Relaxed surfaces of MnTiO3 (R-3)

Miller indices refer to the conventional cell with roughly a = 5.1 Å, c = 14.3 Å. A slab's termination, or an adsorbate's site, needn't be the most stable one. Unless it was free, the lattice is the bulk crystal's, which may come from another functional.

A (11-20) slab (12 Mn, 36 O and 12 Ti atoms), relaxed in r2SCAN+U:
60
Lattice="-4.7127 7.5598 0 -6.5137 -7.5598 0 0 0 23.1989" pbc="T T F"
O -8.863 -1.787 8.013
O -3.301 -1.752 7.978
O -7.754 -4.771 8.285
O -6.896 2.824 8.286
O -10.163 0.965 8.519
O -4.549 1.019 8.509
Mn -4.27 -4.845 8.887
Mn -7.288 -2.779 8.892
Ti -10.06 -0.92 8.934
Ti -4.464 -0.866 8.923
Mn -3.323 2.736 8.874
Mn -6.448 4.826 8.867
Ti -7.219 -6.218 9.279
O -6.438 -0.591 9.325
O -0.834 -0.637 9.33
Ti -6.316 1.387 9.269
O -5.075 -3.004 9.685
O -4.134 4.549 9.689
O -7.962 1.674 10.328
O -2.335 1.661 10.326
O -9.381 -0.816 10.625
O -3.773 -0.794 10.611
O -6.379 -5.616 10.862
O -7.98 -3.205 10.877
O -5.492 1.98 10.856
O -7.103 4.385 10.863
Ti -4.282 -2.677 11.379
Mn -7.361 -0.999 11.396
Mn -1.744 -1.03 11.416
Ti -3.354 4.844 11.387
Ti -7.842 -4.867 11.842
Mn -9.492 1 11.817
Mn -3.869 1.041 11.791
Ti -6.982 2.715 11.814
O -4.158 -4.335 12.329
O -3.222 3.183 12.348
O -5.751 -1.92 12.351
O -4.842 5.565 12.358
O -7.473 0.819 12.588
O -1.834 0.804 12.598
O -8.888 -1.672 12.887
O -3.282 -1.645 12.887
O -7.042 -4.525 13.522
O -6.231 3.006 13.524
Ti -4.918 -1.315 13.938
O -10.421 0.575 13.88
O -4.777 0.669 13.897
Ti -4.011 6.149 13.943
Mn -4.869 -4.759 14.309
Mn -7.849 -2.692 14.329
Ti -1.15 0.83 14.292
Ti -6.797 0.954 14.277
Mn -7.019 4.816 14.329
Mn -3.846 2.716 14.357
O -1.07 -1.045 14.705
O -6.68 -0.941 14.692
O -4.39 -2.77 14.925
O -3.429 4.715 14.929
O -2.285 1.736 15.25
O -8.015 1.798 15.191

A (11-20) slab with H2O added as an adsorbate (2 H, 12 Mn, 37 O and 12 Ti atoms), relaxed in r2SCAN+U with the first 16 atoms held:
63
Lattice="-4.7127 7.5598 0 -6.5137 -7.5598 0 0 0 23.1989" pbc="T T F"
O -8.857 -1.775 6.742
O -3.264 -1.759 6.731
O -7.763 -4.764 7.023
O -6.875 2.809 7.022
O -10.154 0.982 7.253
O -4.544 1.001 7.252
Mn -4.243 -4.831 7.621
Mn -7.287 -2.768 7.628
Mn -3.329 2.731 7.617
Mn -6.411 4.807 7.618
Ti -10.054 -0.914 7.666
Ti -4.448 -0.893 7.665
Ti -7.199 -6.208 8.005
Ti -6.304 1.369 8.005
O -6.438 -0.6 8.071
O -0.826 -0.618 8.068
O -5.06 -2.981 8.43
O -4.138 4.552 8.415
O -7.963 1.682 9.078
O -2.327 1.66 9.056
O -3.765 -0.781 9.347
O -9.389 -0.819 9.374
O -6.361 -5.614 9.581
O -7.972 -3.183 9.6
O -5.493 1.984 9.59
O -7.107 4.39 9.598
Mn -7.359 -0.986 10.149
Mn -1.73 -1.032 10.132
Ti -3.342 4.841 10.11
Ti -4.288 -2.654 10.153
Mn -3.849 1.061 10.496
Ti -6.999 2.721 10.53
Ti -7.823 -4.849 10.553
Mn -9.499 1.032 10.59
O -4.166 -4.307 11.095
O -5.739 -1.861 11.128
O -3.201 3.177 11.075
O -4.826 5.535 11.094
O -7.479 0.833 11.342
O -1.818 0.789 11.341
O -3.265 -1.628 11.605
O -8.858 -1.708 11.662
O -6.976 -4.517 12.152
O -6.255 2.998 12.256
O -10.422 0.51 12.608
Ti -4.883 -1.207 12.698
O -4.698 0.753 12.652
Ti -3.972 6.067 12.68
Ti -1.072 0.742 12.991
Ti -6.804 1.072 13.017
Mn -4.944 -4.6 13.141
Mn -7.714 -2.655 13.112
Mn -3.722 2.673 13.102
Mn -7.022 4.814 13.05
O -1.061 -1.081 13.447
O -6.617 -0.82 13.46
O -4.333 -2.632 13.71
O -3.443 4.652 13.69
O -8.076 1.865 13.91
O -2.072 1.784 14.066
H -7.67 -4.726 14.615
O -6.963 -3.968 14.726
H -6.901 -3.704 15.649

A (11-20) slab with H2O added as an adsorbate (2 H, 12 Mn, 37 O and 12 Ti atoms), relaxed in r2SCAN+U with the first 16 atoms held:
63
Lattice="-4.7127 7.5598 0 -6.5137 -7.5598 0 0 0 23.1989" pbc="T T F"
O -8.857 -1.775 6.742
O -3.264 -1.759 6.731
O -7.763 -4.764 7.023
O -6.875 2.809 7.022
O -10.154 0.982 7.253
O -4.544 1.001 7.252
Mn -4.243 -4.831 7.621
Mn -7.287 -2.768 7.628
Mn -3.329 2.731 7.617
Mn -6.411 4.807 7.618
Ti -10.054 -0.914 7.666
Ti -4.448 -0.893 7.665
Ti -7.199 -6.208 8.005
Ti -6.304 1.369 8.005
O -6.438 -0.6 8.071
O -0.826 -0.618 8.068
O -4.135 4.564 8.42
O -5.06 -2.99 8.451
O -2.343 1.653 9.035
O -7.965 1.702 9.09
O -9.369 -0.81 9.37
O -3.775 -0.799 9.364
O -6.369 -5.606 9.563
O -7.966 -3.193 9.594
O -5.507 2.005 9.585
O -7.114 4.392 9.619
Mn -1.729 -1.066 10.147
Ti -3.328 4.863 10.122
Ti -4.312 -2.665 10.19
Mn -7.354 -1.003 10.201
Mn -3.862 1.071 10.446
Ti -7.876 -4.883 10.506
Mn -9.493 1.028 10.536
Ti -7.004 2.734 10.544
O -3.235 3.184 11.043
O -4.184 -4.317 11.134
O -4.782 5.586 11.113
O -5.725 -1.846 11.182
O -1.861 0.737 11.284
O -7.481 0.863 11.364
O -8.786 -1.734 11.672
O -3.272 -1.695 11.663
O -7.094 -4.705 12.147
O -6.232 3.033 12.286
O -4.702 0.799 12.495
O -10.343 0.578 12.571
Ti -4.83 -1.038 12.685
Ti -3.911 6.156 12.695
Ti -1.122 0.861 12.944
Ti -6.793 1.123 13.028
Mn -5.028 -4.936 13.09
Mn -3.745 2.784 13.072
Mn -6.887 4.895 13.109
Mn -7.675 -2.744 13.204
O -0.96 -1.003 13.436
O -6.524 -0.748 13.484
O -3.365 4.729 13.709
O -2.273 1.691 13.953
O -8.043 1.882 13.963
O -3.977 -2.078 14.084
O -6.12 -3.63 14.366
H -4.658 -2.591 14.57
H -6.418 -3.999 15.203

A (11-20) slab with NH3 added as an adsorbate (3 H, 12 Mn, 1 N, 36 O and 12 Ti atoms), relaxed in r2SCAN+U with the first 16 atoms held:
64
Lattice="-4.7127 7.5598 0 -6.5137 -7.5598 0 0 0 23.1989" pbc="T T F"
O -8.857 -1.775 6.742
O -3.264 -1.759 6.731
O -7.763 -4.764 7.023
O -6.875 2.809 7.022
O -10.154 0.982 7.253
O -4.544 1.001 7.252
Mn -4.243 -4.831 7.621
Mn -7.287 -2.768 7.628
Mn -3.329 2.731 7.617
Mn -6.411 4.807 7.618
Ti -10.054 -0.914 7.666
Ti -4.448 -0.893 7.665
Ti -7.199 -6.208 8.005
Ti -6.304 1.369 8.005
O -6.438 -0.6 8.071
O -0.826 -0.618 8.068
O -5.052 -3.006 8.415
O -4.15 4.576 8.418
O -7.944 1.675 9.065
O -2.343 1.668 9.068
O -9.381 -0.792 9.354
O -3.771 -0.818 9.369
O -6.389 -5.587 9.588
O -8.005 -3.185 9.596
O -5.474 1.959 9.593
O -7.082 4.373 9.612
Ti -4.263 -2.712 10.126
Mn -7.358 -1.006 10.136
Ti -3.38 4.892 10.137
Mn -1.757 -1.016 10.157
Ti -7.892 -4.853 10.519
Mn -9.479 1.045 10.521
Mn -3.892 1.002 10.562
Ti -6.942 2.705 10.566
O -4.125 -4.371 11.078
O -5.754 -1.978 11.069
O -3.264 3.22 11.06
O -4.851 5.65 11.113
O -7.458 0.816 11.334
O -1.875 0.816 11.331
O -8.89 -1.656 11.61
O -3.282 -1.717 11.679
O -7.139 -4.567 12.246
O -6.116 2.995 12.236
O -4.809 0.571 12.63
O -10.35 0.702 12.598
Ti -4.947 -1.431 12.681
Ti -4.009 6.285 12.685
Ti -6.748 0.855 13.009
Ti -1.173 1.024 12.999
Mn -3.977 2.817 13.02
Mn -4.752 -4.855 13.075
Mn -7.916 -2.742 13.057
Mn -6.88 4.882 13.122
O -6.726 -1.008 13.425
O -1.012 -0.85 13.448
O -4.548 -2.876 13.686
O -3.49 4.819 13.673
O -2.411 1.833 13.929
O -7.863 1.765 14.026
H -7.031 3.192 15.095
N -6.686 4.156 15.167
H -5.762 4.176 15.585
H -2.604 -2.898 15.779

A (11-20) slab with NH3 added as an adsorbate (3 H, 12 Mn, 1 N, 36 O and 12 Ti atoms), relaxed in r2SCAN+U with the first 16 atoms held:
64
Lattice="-4.7127 7.5598 0 -6.5137 -7.5598 0 0 0 23.1989" pbc="T T F"
O -8.857 -1.775 6.742
O -3.264 -1.759 6.731
O -7.763 -4.764 7.023
O -6.875 2.809 7.022
O -10.154 0.982 7.253
O -4.544 1.001 7.252
Mn -4.243 -4.831 7.621
Mn -7.287 -2.768 7.628
Mn -3.329 2.731 7.617
Mn -6.411 4.807 7.618
Ti -10.054 -0.914 7.666
Ti -4.448 -0.893 7.665
Ti -7.199 -6.208 8.005
Ti -6.304 1.369 8.005
O -6.438 -0.6 8.071
O -0.826 -0.618 8.068
O -5.058 -3 8.431
O -4.143 4.564 8.411
O -7.953 1.681 9.082
O -2.335 1.662 9.063
O -9.377 -0.802 9.352
O -3.772 -0.797 9.352
O -6.373 -5.604 9.589
O -7.982 -3.187 9.598
O -5.481 1.972 9.591
O -7.097 4.371 9.605
Ti -4.275 -2.694 10.149
Mn -7.335 -0.985 10.133
Mn -1.735 -1.016 10.13
Ti -3.355 4.868 10.114
Ti -7.856 -4.853 10.536
Mn -3.862 1.038 10.518
Mn -9.476 1.04 10.57
Ti -6.967 2.71 10.559
O -4.137 -4.339 11.126
O -5.728 -1.928 11.129
O -3.234 3.202 11.065
O -4.829 5.593 11.097
O -1.844 0.807 11.34
O -7.44 0.824 11.352
O -8.863 -1.653 11.594
O -3.248 -1.653 11.603
O -7.101 -4.542 12.219
O -6.179 3.006 12.261
O -10.358 0.591 12.592
Ti -4.845 -1.302 12.703
O -4.71 0.67 12.658
Ti -3.973 6.18 12.672
Mn -7.783 -2.673 12.985
Ti -1.087 0.902 12.989
Ti -6.714 0.957 13.022
Mn -6.927 4.855 13.04
Mn -3.766 2.737 13.09
Mn -4.768 -4.768 13.217
O -1.01 -0.982 13.439
O -6.615 -0.947 13.447
O -4.246 -2.686 13.732
O -3.368 4.746 13.658
O -7.862 1.776 14.035
O -2.198 1.767 14.038
N -5.934 -4.842 15.145
H -6.941 -5.012 15.163
H -5.755 -3.929 15.553
H -5.489 -5.525 15.751

A (11-20) slab with NH3 added as an adsorbate (3 H, 12 Mn, 1 N, 36 O and 12 Ti atoms), relaxed in r2SCAN+U with the first 16 atoms held:
64
Lattice="-4.7127 7.5598 0 -6.5137 -7.5598 0 0 0 23.1989" pbc="T T F"
O -8.857 -1.775 6.742
O -3.264 -1.759 6.731
O -7.763 -4.764 7.023
O -6.875 2.809 7.022
O -10.154 0.982 7.253
O -4.544 1.001 7.252
Mn -4.243 -4.831 7.621
Mn -7.287 -2.768 7.628
Mn -3.329 2.731 7.617
Mn -6.411 4.807 7.618
Ti -10.054 -0.914 7.666
Ti -4.448 -0.893 7.665
Ti -7.199 -6.208 8.005
Ti -6.304 1.369 8.005
O -6.438 -0.6 8.071
O -0.826 -0.618 8.068
O -5.052 -3.005 8.419
O -4.158 4.577 8.419
O -7.945 1.675 9.054
O -2.349 1.651 9.061
O -9.391 -0.79 9.356
O -3.775 -0.821 9.385
O -6.393 -5.583 9.579
O -8.025 -3.199 9.579
O -5.473 1.966 9.584
O -7.084 4.401 9.621
Ti -4.278 -2.706 10.135
Mn -7.367 -0.981 10.128
Mn -1.744 -1.008 10.13
Ti -3.38 4.882 10.137
Ti -7.911 -4.865 10.506
Mn -9.477 1.065 10.511
Mn -3.912 0.995 10.589
Ti -6.943 2.713 10.556
O -4.133 -4.366 11.064
O -5.775 -1.958 11.053
O -3.273 3.211 11.055
O -4.847 5.647 11.144
O -7.451 0.844 11.319
O -1.88 0.79 11.327
O -8.862 -1.673 11.593
O -3.319 -1.756 11.763
O -7.156 -4.589 12.219
O -6.092 3.02 12.2
O -4.816 0.601 12.641
O -10.311 0.718 12.567
Ti -4.998 -1.447 12.694
Ti -3.932 6.299 12.683
Ti -6.745 0.895 13.004
Ti -1.144 1.026 12.982
Mn -3.934 2.806 13.04
Mn -6.652 4.935 12.986
Mn -4.773 -4.859 13.064
Mn -7.845 -2.744 13.062
O -6.788 -0.935 13.414
O -0.932 -0.829 13.461
O -4.921 -2.918 13.687
O -3.442 4.82 13.664
O -2.377 1.811 13.934
O -7.858 1.828 14.013
H -7.226 3.321 14.975
N -6.986 4.32 15.038
H -3.098 -2.772 15.4
H -6.223 4.463 15.688

A (11-20) slab (12 Mn, 36 O and 12 Ti atoms), relaxed in r2SCAN+U with the first 16 atoms held:
60
Lattice="-4.7127 7.5598 0 -6.5137 -7.5598 0 0 0 23.1989" pbc="T T F"
O -8.857 -1.775 6.742
O -3.264 -1.759 6.731
O -7.763 -4.764 7.023
O -6.875 2.809 7.022
O -10.154 0.982 7.253
O -4.544 1.001 7.252
Mn -4.243 -4.831 7.621
Mn -7.287 -2.768 7.628
Mn -3.329 2.731 7.617
Mn -6.411 4.807 7.618
Ti -10.054 -0.914 7.666
Ti -4.448 -0.893 7.665
Ti -7.199 -6.208 8.005
Ti -6.304 1.369 8.005
O -6.438 -0.6 8.071
O -0.826 -0.618 8.068
O -5.056 -2.997 8.413
O -4.143 4.565 8.415
O -7.949 1.678 9.07
O -2.333 1.67 9.07
O -9.376 -0.805 9.353
O -3.767 -0.803 9.352
O -6.379 -5.602 9.596
O -7.987 -3.197 9.608
O -5.48 1.965 9.597
O -7.09 4.366 9.606
Ti -4.267 -2.695 10.127
Mn -7.355 -1.012 10.141
Mn -1.743 -1.012 10.139
Ti -3.365 4.866 10.131
Mn -9.483 1.019 10.539
Mn -3.874 1.018 10.544
Ti -7.863 -4.862 10.552
Ti -6.961 2.702 10.557
O -4.139 -4.358 11.078
O -5.748 -1.959 11.086
O -3.24 3.201 11.076
O -4.848 5.608 11.087
O -7.462 0.811 11.33
O -1.852 0.808 11.331
O -8.893 -1.668 11.615
O -3.282 -1.668 11.613
O -7.083 -4.563 12.27
O -6.173 3.01 12.266
O -10.402 0.621 12.619
O -4.795 0.612 12.615
Ti -4.925 -1.361 12.679
Ti -4.026 6.21 12.679
Ti -6.783 0.897 13.019
Ti -1.169 0.918 13.016
Mn -4.821 -4.8 13.063
Mn -7.897 -2.729 13.065
Mn -3.935 2.768 13.058
Mn -6.986 4.841 13.062
O -6.687 -0.994 13.431
O -1.071 -0.98 13.431
O -4.355 -2.802 13.661
O -3.464 4.764 13.66
O -2.364 1.776 13.945
O -7.964 1.771 13.951
